Relaxed point defects in CdSc4HfAs6O24 (Imm2)

Each is one defect in a periodic cell, named by the atoms that it adds and removes. Nearby atoms may have rearranged, and its site needn't be the most stable one. Unless it was free, the lattice is the bulk crystal's, which may come from another functional.

One O vacancy (As12Cd2Hf2O47Sc8), relaxed in r2SCAN:
71
Lattice="-6.7779 -6.777 0 6.7779 -6.777 0 -3.3889 16.9424 9.2051" pbc="T T T"
As -6.377 -6.766 0.023
Hf 3.383 -3.396 0.008
O -1.273 -10.175 0.414
O 1.253 -10.195 0.388
O -1.277 -3.377 0.408
O 1.248 -3.359 0.403
O -1.207 -6.791 1.128
O 1.28 -6.784 1.12
O -0.894 0.009 1.191
Cd -3.408 -6.777 1.529
As -6.779 -3.408 1.537
As -0.011 -3.369 1.543
Cd -3.225 0 1.519
O -3.43 -4.592 1.87
O 3.393 -4.593 1.871
O -3.386 -2.184 1.866
O 3.348 -2.185 1.875
O -0.017 -4.636 2.643
O -6.778 -2.145 2.643
O 0.049 -2.117 2.665
O 0.067 2.118 2.661
Sc -0.003 -6.781 2.999
As -3.398 -3.384 3.062
As -3.394 3.384 3.071
Sc -0.111 0.003 3.159
O 2.026 0.006 3.493
O -4.735 -0.008 3.584
O -2.118 -0.004 3.611
O 4.668 0.002 3.57
O -2.127 -3.383 4.164
O -4.657 3.365 4.173
O -2.116 3.382 4.156
O 2.126 3.412 4.181
As -3.45 -0.007 4.638
As 3.334 0.007 4.577
Sc -6.775 3.373 4.598
Sc -0.004 3.404 4.595
O -6.801 1.274 5.024
O -0.021 5.497 5.026
O -0.028 -1.269 5.058
O -0.029 1.276 5.057
O -3.462 5.522 5.711
O -3.454 8.034 5.722
O -3.409 -1.259 5.773
O -3.414 1.259 5.76
As -0.022 6.775 6.107
Sc -3.422 3.39 6.227
As -6.8 6.78 6.151
Sc -3.392 10.164 6.168
O -5.541 3.386 6.485
O -1.266 3.396 6.524
O 1.263 3.389 6.522
O -1.276 10.159 6.533
O -8.036 6.777 7.312
O -5.554 6.79 7.303
O -1.261 6.777 7.273
O 1.218 6.768 7.278
As 0.001 3.39 7.629
Sc -3.406 6.712 7.611
Sc 3.368 6.844 7.644
As 0.005 10.165 7.627
O -3.425 4.647 8.039
O -3.425 2.143 8.057
O -3.382 8.893 8.064
O -3.386 11.429 8.079
O 0.028 8.847 8.677
O -6.787 8.855 8.695
O -6.783 11.482 8.691
O 0.029 11.48 8.679
Hf -0.01 6.786 9.19
As -3.353 10.157 9.2
